Relaxed surfaces of AgCdGaTe3 (Cm)

Miller indices refer to the conventional cell with roughly a = 15.1 Å, b = 4.5 Å, c = 6.5 Å, beta = 115.4°. A slab's termination, or an adsorbate's site, needn't be the most stable one. Unless it was free, the lattice is the bulk crystal's, which may come from another functional.

A (010) slab (5 Ag, 5 Cd, 5 Ga and 15 Te atoms), relaxed in r2SCAN+rVV10:
30
Lattice="6.4302 0 0 -0.0135 13.351 0 0 0 23.2544" pbc="T T F"
Te 4.921 6.733 6.779
Te 4.811 10.908 6.943
Te 4.527 2.158 7.181
Cd 6.009 4.383 7.81
Ga 5.95 8.812 7.802
Ag 5.904 13.249 7.836
Ag 3.539 6.683 9.175
Cd 3.307 11.132 9.304
Te 1.686 0.026 9.412
Ga 3.183 2.147 9.394
Te 1.829 4.429 9.415
Te 1.537 8.775 9.469
Te 4.707 2.172 11.627
Cd 0.072 4.423 11.627
Te 4.852 6.729 11.627
Ga 6.393 8.814 11.627
Te 4.933 10.985 11.627
Ag 0.016 13.344 11.627
Te 1.686 0.026 13.843
Te 1.829 4.429 13.84
Te 1.537 8.775 13.786
Ga 3.183 2.147 13.861
Cd 3.307 11.132 13.95
Ag 3.539 6.683 14.079
Cd 6.009 4.383 15.445
Ag 5.904 13.249 15.419
Ga 5.95 8.812 15.453
Te 4.527 2.158 16.073
Te 4.811 10.908 16.311
Te 4.921 6.733 16.475

A (51-2) slab (5 Ag, 5 Cd, 5 Ga and 15 Te atoms), relaxed in r2SCAN+rVV10 with the first 6 atoms held:
30
Lattice="7.7302 0 0 -0.1333 10.9421 0 0 0 23.5811" pbc="T T F"
Te 6.301 4.522 11.693
Ga 6.286 7.231 11.725
Cd 1.234 3.526 11.786
Te 3.849 8.062 11.769
Ag 3.801 10.808 11.761
Te 1.288 0.719 11.888
Te 3.629 8.387 6.91
Te 1.233 0.685 7.07
Te 6.125 4.325 7.212
Ag 0.814 3.234 7.929
Cd 5.775 6.987 7.928
Ga 3.34 10.734 7.854
Ag 2.757 7.323 9.321
Ga 4.995 3.67 9.428
Te 5.097 0.956 9.503
Te 2.562 4.538 9.53
Cd -0.087 10.827 9.496
Te -0.035 8.007 9.642
Te 5.307 0.95 13.899
Te 7.581 8.054 13.912
Ga 7.488 10.735 13.922
Te 2.632 4.283 14.137
Cd 2.619 7.143 14.185
Ag 5.508 3.763 14.318
Ga 0.793 3.241 15.618
Cd 3.552 10.428 15.552
Ag 5.898 6.777 15.698
Te 1.105 0.661 16.122
Te 3.608 7.944 16.638
Te 6.597 4.353 16.767

A (100) slab (2 Ag, 2 Cd, 2 Ga and 6 Te atoms), relaxed in r2SCAN+rVV10 with the first 4 atoms held:
12
Lattice="4.4272 0 0 0 6.4302 0 0 0 25.4451" pbc="T T F"
Te 2.214 1.677 11.535
Cd 0 6.379 11.57
Ag 2.214 3.184 13.876
Te 0 4.81 13.884
Te 2.214 1.778 7.048
Ag 0 0.417 7.829
Ga 2.214 3.022 9.251
Te 0 4.6 9.378
Te 2.214 1.319 15.923
Ga 0 6.251 16.011
Cd 2.214 3.569 17.458
Te 0 4.979 18.326

A (112) slab (5 Ag, 5 Cd, 5 Ga and 15 Te atoms), relaxed in r2SCAN+rVV10 with the first 6 atoms held:
30
Lattice="7.7358 0 0 0.1444 10.942 0 0 0 23.5646" pbc="T T F"
Te 5.117 4.48 11.69
Ga 5.134 7.189 11.722
Cd 7.735 10.778 11.801
Te 2.506 0.723 11.874
Ag 2.542 3.469 11.858
Te 7.619 7.972 11.868
Te 2.453 0.645 6.969
Te 0.122 8.305 7.103
Te 5.355 4.25 7.216
Cd 2.903 3.177 7.947
Ag 5.673 6.881 7.906
Ga 0.424 10.702 7.922
Ag 3.692 10.865 9.436
Te 6.278 0.898 9.503
Ga 6.419 3.616 9.473
Cd 1.233 7.264 9.47
Te 3.921 8.075 9.607
Te 1.155 4.433 9.66
Te 3.761 8.018 13.895
Ga 3.907 10.701 13.939
Te 6.229 0.632 14.087
Cd 6.392 3.436 14.089
Te 1.227 4.556 14.092
Ag 0.908 7.452 14.44
Ga 2.819 3.121 15.436
Ag 0.369 10.167 15.699
Cd 5.565 6.968 15.788
Te 2.598 0.626 16.138
Te 4.938 4.234 16.381
Te 7.801 7.839 17.002
